Relaxed crystal structures

Ba2BiCuO6 (Fm-3m), relaxed in r2SCAN+U:
{"group": "Fm-3m", "cell": {"a": 8.227}, "sites": [["Ba", "8c", 0.25, 0.25, 0.25], ["Cu", "4a", 0, 0, 0], ["Bi", "4b", 0.5, 0.5, 0.5], ["O", "24e", 0.2443, 0, 0]]}

Cu3VO4 (I-42m), relaxed in PBEsol:
{"group": "I-42m", "cell": {"a": 4.505, "c": 8.872}, "sites": [["V", "2a", 0, 0, 0], ["Cu", "2b", 0, 0, 0.5], ["Cu", "4d", 0, 0.5, 0.25], ["O", "8i", 0.2262, 0.2262, 0.1144]]}
